Relaxed crystal structures

InTi3N5 (P63/mmc), relaxed in r2SCAN:
{"group": "P6_3/mmc", "cell": {"a": 3.336, "c": 25.18}, "sites": [["In", "2b", 0, 0, 0.25], ["Ti", "2a", 0, 0, 0], ["Ti", "4f", "1/3", "2/3", 0.6118], ["N", "2c", "1/3", "2/3", 0.25], ["N", "4e", 0, 0, 0.1278], ["N", "4f", "1/3", "2/3", 0.5373]]}

InTi3N5 (Cmcm), relaxed in r2SCAN:
{"group": "Cmcm", "cell": {"a": 2.971, "b": 9.773, "c": 13.027}, "sites": [["Ti", "4a", 0, 0, 0], ["Ti", "8f", 0, 0.2633, 0.1132], ["In", "4c", 0, 0.5116, 0.25], ["N", "4c", 0, 0.1774, 0.25], ["N", "8f", 0, 0.3658, 0.5456], ["N", "8f", 0, 0.103, 0.6383]]}

InTi3N5 (Cm), relaxed in r2SCAN:
{"group": "Cm", "cell": {"a": 10.45, "b": 3.809, "c": 8.122, "beta": 135.01}, "sites": [["In", "2a", 0.2, 0, 0.8], ["Ti", "2a", 0.3573, 0, 0.5347], ["Ti", "2a", 0.7066, 0, 0.1509], ["Ti", "2a", 0.5646, 0, 0.3517], ["N", "2a", 0.3141, 0, 0.2477], ["N", "2a", 0.4862, 0, 0.0622], ["N", "2a", 0.6145, 0, 0.8266], ["N", "2a", 0.1287, 0, 0.4759], ["N", "2a", 0.8147, 0, 0.4815]]}

InTi3N5 (P-1), relaxed in r2SCAN:
{"group": "P-1", "cell": {"a": 5.214, "b": 5.214, "c": 49.012, "alpha": 91.74, "beta": 92.39, "gamma": 120}, "sites": [["Ti", "2i", 0.3328, 0.6662, -0.0007], ["Ti", "2i", 0.711, 0.0268, 0.0484], ["Ti", "2i", 0.0387, 0.7117, 0.0484], ["Ti", "2i", 0.3538, 0.3545, 0.0484], ["Ti", "2i", 0.399, 0.0523, 0.099], ["Ti", "2i", 0.0818, 0.4031, 0.099], ["Ti", "2i", 0.7311, 0.7353, 0.099], ["Ti", "2i", 0.1062, 0.0956, 0.1489], ["Ti", "2i", 0.7719, 0.4281, 0.1477], ["Ti", "2i", 0.8057, 0.1249, 0.1985], ["Ti", "2i", 0.1432, 0.7932, 0.1985], ["Ti", "2i", 0.4749, 0.4624, 0.1986], ["N", "2i", 0.3638, 0.0164, 0.0253], ["N", "2i", 0.0179, 0.3617, 0.0253], ["N", "2i", 0.6726, 0.6705, 0.0253], ["N", "2i", 0.053, 0.0476, 0.0742], ["N", "2i", 0.3857, 0.7138, 0.0735], ["N", "2i", 0.7193, 0.3807, 0.0738], ["N", "2i", 0.768, 0.0931, 0.1223], ["N", "2i", 0.0726, 0.7445, 0.1223], ["N", "2i", 0.4211, 0.3977, 0.1223], ["N", "2i", 0.455, 0.1327, 0.1727], ["N", "2i", 0.1012, 0.4208, 0.1727], ["N", "2i", 0.8131, 0.7789, 0.1727], ["N", "2i", 0.1555, 0.1398, 0.2187], ["N", "2i", 0.4888, 0.8064, 0.2182], ["N", "2i", 0.8226, 0.4733, 0.2186], ["In", "2i", 0.1766, 0.1593, 0.2631], ["In", "2i", 0.5207, 0.8491, 0.2628], ["In", "2i", 0.8651, 0.5036, 0.263], ["In", "2i", 0.5553, 0.538, 0.3121], ["N", "2i", 0.8054, 0.1899, 0.3824], ["N", "2i", 0.602, 1.0986, 0.3933], ["N", "2i", 0.0804, 0.6898, 0.4487], ["N", "2i", 0.9658, 0.7954, 0.4393], ["N", "2i", 0.5551, 0.6127, 0.5047]]}

InTi3N5 (P4/nmm), relaxed in r2SCAN:
{"group": "P4/nmm", "origin": 2, "cell": {"a": 3.005, "c": 106.1}, "sites": [["Ti", "2c", 0.25, 0.25, 0.0099], ["Ti", "2c", 0.25, 0.25, 0.9701], ["Ti", "2c", 0.25, 0.25, 0.0498], ["Ti", "2c", 0.25, 0.25, 0.9303], ["Ti", "2c", 0.25, 0.25, 0.0896], ["Ti", "2c", 0.25, 0.25, 0.8905], ["Ti", "2c", 0.25, 0.25, 0.1295], ["Ti", "2c", 0.25, 0.25, 0.8506], ["Ti", "2c", 0.25, 0.25, 0.1691], ["Ti", "2c", 0.25, 0.25, 0.8108], ["Ti", "2c", 0.25, 0.25, 0.209], ["Ti", "2c", 0.25, 0.25, 0.7717], ["N", "2c", 0.25, 0.25, 0.99], ["N", "2c", 0.25, 0.25, 0.0299], ["N", "2c", 0.25, 0.25, 0.9502], ["N", "2c", 0.25, 0.25, 0.0697], ["N", "2c", 0.25, 0.25, 0.9104], ["N", "2c", 0.25, 0.25, 0.1095], ["N", "2c", 0.25, 0.25, 0.8706], ["N", "2c", 0.25, 0.25, 0.1493], ["N", "2c", 0.25, 0.25, 0.8307], ["N", "2c", 0.25, 0.25, 0.1891], ["N", "2c", 0.25, 0.25, 0.7908], ["N", "2c", 0.25, 0.25, 0.229], ["In", "2c", 0.25, 0.25, 0.2544], ["In", "2c", 0.25, 0.25, 0.718], ["In", "2c", 0.25, 0.25, 0.3076], ["In", "2c", 0.25, 0.25, 0.667], ["N", "2c", 0.25, 0.25, 0.3671], ["N", "2c", 0.25, 0.25, 0.3774], ["N", "2c", 0.25, 0.25, 0.5965], ["N", "2c", 0.25, 0.25, 0.5862], ["N", "2c", 0.25, 0.25, 0.44], ["N", "2c", 0.25, 0.25, 0.4503], ["N", "2c", 0.25, 0.25, 0.5234], ["N", "2c", 0.25, 0.25, 0.5131]]}

InTi3N5 (P2/m), relaxed in r2SCAN:
{"group": "P2/m", "cell": {"a": 5.194, "b": 3.016, "c": 65.955, "beta": 90.75}, "sites": [["Ti", "1a", 0, 0, 0], ["Ti", "1e", 0.5, 0.5, 0], ["Ti", "2m", 0.6789, 0, 0.0391], ["Ti", "2n", 0.1637, 0.5, 0.0367], ["Ti", "2m", 0.3263, 0, 0.0731], ["Ti", "2m", -0.0233, 0, 0.1072], ["Ti", "2n", 0.4925, 0.5, 0.1097], ["Ti", "2m", 0.6563, 0, 0.1469], ["Ti", "2n", 0.152, 0.5, 0.1466], ["Ti", "2m", 0.3293, 0, 0.183], ["Ti", "2n", 0.8297, 0.5, 0.1829], ["Ti", "2m", -0.0001, 0, 0.2217], ["Ti", "2n", 0.4996, 0.5, 0.2218], ["N", "2m", 0.3399, 0, 0.0182], ["N", "2n", 0.8321, 0.5, 0.0186], ["N", "2m", 0.0214, 0, 0.0528], ["N", "2n", 0.4927, 0.5, 0.0548], ["N", "2m", 0.6337, 0, 0.0938], ["N", "2n", 0.1632, 0.5, 0.0916], ["N", "2m", 0.3155, 0, 0.1283], ["N", "2n", 0.8237, 0.5, 0.1278], ["N", "2m", -0.0073, 0, 0.1649], ["N", "2n", 0.4918, 0.5, 0.1649], ["N", "2m", 0.6645, 0, 0.2016], ["N", "2n", 0.1655, 0.5, 0.2016], ["N", "2m", 0.3371, 0, 0.2362], ["N", "2n", 0.837, 0.5, 0.236], ["In", "2m", 0.3441, 0, 0.2707], ["In", "2n", 0.8449, 0.5, 0.2703], ["In", "2m", 0.3931, 0, 0.3168], ["In", "2n", -0.1047, 0.5, 0.3337], ["N", "2m", 0.2991, 0, 0.3851], ["N", "2m", 0.5063, 0, 0.3882], ["N", "2n", -0.1971, 0.5, 0.4311], ["N", "2n", -0.0001, 0.5, 0.4254], ["N", "2m", 0.316, 0, 0.4669], ["N", "2m", 0.5084, 0, 0.4738]]}

InTi3N5 (Pm), relaxed in r2SCAN:
{"group": "Pm", "cell": {"a": 5.187, "b": 3.015, "c": 64.541, "beta": 90.57}, "sites": [["Ti", "1a", 0, 0, 0], ["Ti", "1b", 0.5, 0.5, 0], ["Ti", "1a", 0.677, 0, 0.0399], ["Ti", "1b", 0.1621, 0.5, 0.0375], ["Ti", "1a", 0.323, 0, 0.0747], ["Ti", "1a", 0.9726, 0, 0.1095], ["Ti", "1b", 0.488, 0.5, 0.1121], ["Ti", "1a", 0.6501, 0, 0.1502], ["Ti", "1b", 0.1459, 0.5, 0.1498], ["Ti", "1a", 0.3217, 0, 0.187], ["Ti", "1b", 0.8219, 0.5, 0.187], ["Ti", "1a", -0.0078, 0, 0.2266], ["Ti", "1b", 0.4913, 0.5, 0.2267], ["Ti", "1a", 0.3228, 0, 0.96], ["Ti", "1b", 0.8377, 0.5, 0.9625], ["Ti", "1a", 0.677, 0, 0.9253], ["Ti", "1a", 0.0274, 0, 0.8905], ["Ti", "1b", 0.512, 0.5, 0.8878], ["Ti", "1a", 0.3499, 0, 0.8498], ["Ti", "1b", 0.8537, 0.5, 0.8501], ["Ti", "1a", 0.6767, 0, 0.8129], ["Ti", "1b", 0.179, 0.5, 0.8132], ["Ti", "1a", 0.0073, 0, 0.7744], ["Ti", "1b", 0.5, 0.5, 0.7719], ["N", "1a", 0.339, 0, 0.0186], ["N", "1b", 0.8313, 0.5, 0.019], ["N", "1a", 0.0192, 0, 0.054], ["N", "1b", 0.4906, 0.5, 0.0561], ["N", "1a", 0.63, 0, 0.0959], ["N", "1b", 0.1594, 0.5, 0.0936], ["N", "1a", 0.3101, 0, 0.1311], ["N", "1b", 0.8184, 0.5, 0.1306], ["N", "1a", 0.9858, 0, 0.1685], ["N", "1b", 0.4851, 0.5, 0.1685], ["N", "1a", 0.6562, 0, 0.2061], ["N", "1b", 0.1573, 0.5, 0.2061], ["N", "1a", 0.328, 0, 0.2415], ["N", "1b", 0.8279, 0.5, 0.2412], ["N", "1a", 0.6609, 0, 0.9814], ["N", "1b", 0.1686, 0.5, 0.981], ["N", "1a", 0.9808, 0, 0.9459], ["N", "1b", 0.5092, 0.5, 0.9439], ["N", "1a", 0.3698, 0, 0.9041], ["N", "1b", 0.8406, 0.5, 0.9063], ["N", "1a", 0.69, 0, 0.8689], ["N", "1b", 0.1815, 0.5, 0.8694], ["N", "1a", 0.0136, 0, 0.8314], ["N", "1b", 0.5147, 0.5, 0.8315], ["N", "1a", 0.3451, 0, 0.7937], ["N", "1b", 0.8408, 0.5, 0.7942], ["N", "1a", 0.677, 0, 0.7582], ["N", "1b", 0.1639, 0.5, 0.7589], ["In", "1a", 0.3319, 0, 0.2767], ["In", "1b", 0.8317, 0.5, 0.2758], ["In", "1a", 0.3161, 0, 0.3235], ["In", "1b", 0.8184, 0.5, 0.3442], ["In", "1a", 0.3209, 0, 0.3708], ["In", "1b", 0.8242, 0.5, 0.3949], ["In", "1a", 0.3268, 0, 0.4189], ["In", "1b", 0.8768, 0.5, 0.7308], ["N", "1b", 0.7384, 0.5, 0.4669], ["N", "1b", -0.0543, 0.5, 0.4701], ["N", "1a", 0.2421, 0, 0.5149], ["N", "1a", 0.4327, 0, 0.5078], ["N", "1b", 0.7579, 0.5, 0.5501], ["N", "1b", -0.068, 0.5, 0.5598], ["N", "1a", 0.2828, 0, 0.605], ["N", "1a", 0.4285, 0, 0.5929], ["N", "1b", 0.7923, 0.5, 0.6353], ["N", "1b", 0.8882, 0.5, 0.6504], ["N", "1a", 0.3782, 0, 0.6927], ["N", "1a", 0.3943, 0, 0.6758]]}

Ti3N4 (Fd-3m), relaxed in r2SCAN:
{"group": "Fd-3m", "origin": 2, "cell": {"a": 8.469}, "sites": [["Ti", "8a", 0.125, 0.125, 0.125], ["Ti", "16d", 0.5, 0.5, 0.5], ["N", "32e", 0.257, 0.257, 0.257]]}

InTi3N5 (P-1), relaxed in r2SCAN:
{"group": "P-1", "cell": {"a": 6.468, "b": 7.37, "c": 9.559, "alpha": 104.03, "beta": 95.16, "gamma": 109.2}, "sites": [["In", "2i", 0.1836, 0.028, 0.4047], ["In", "2i", 0.2881, 0.5562, 0.5394], ["Ti", "2i", 0.0993, 0.5767, 0.188], ["Ti", "2i", 0.1226, 0.2074, 0.9816], ["Ti", "2i", 0.1327, 0.823, 0.7681], ["Ti", "2i", 0.3706, 0.995, 0.1235], ["Ti", "2i", 0.386, 0.6049, 0.9215], ["Ti", "2i", 0.3985, 0.2339, 0.7206], ["N", "2i", 0.0454, 0.4561, 0.3423], ["N", "2i", 0.0931, 0.0623, 0.1448], ["N", "2i", 0.1171, 0.6974, 0.9658], ["N", "2i", 0.152, 0.9588, 0.6198], ["N", "2i", 0.1669, 0.3395, 0.8143], ["N", "2i", 0.3329, 0.847, 0.2766], ["N", "2i", 0.3654, 0.4969, 0.1124], ["N", "2i", 0.3866, 0.1099, 0.9364], ["N", "2i", 0.4058, 0.3143, 0.5473], ["N", "2i", 0.4121, 0.7522, 0.766]]}
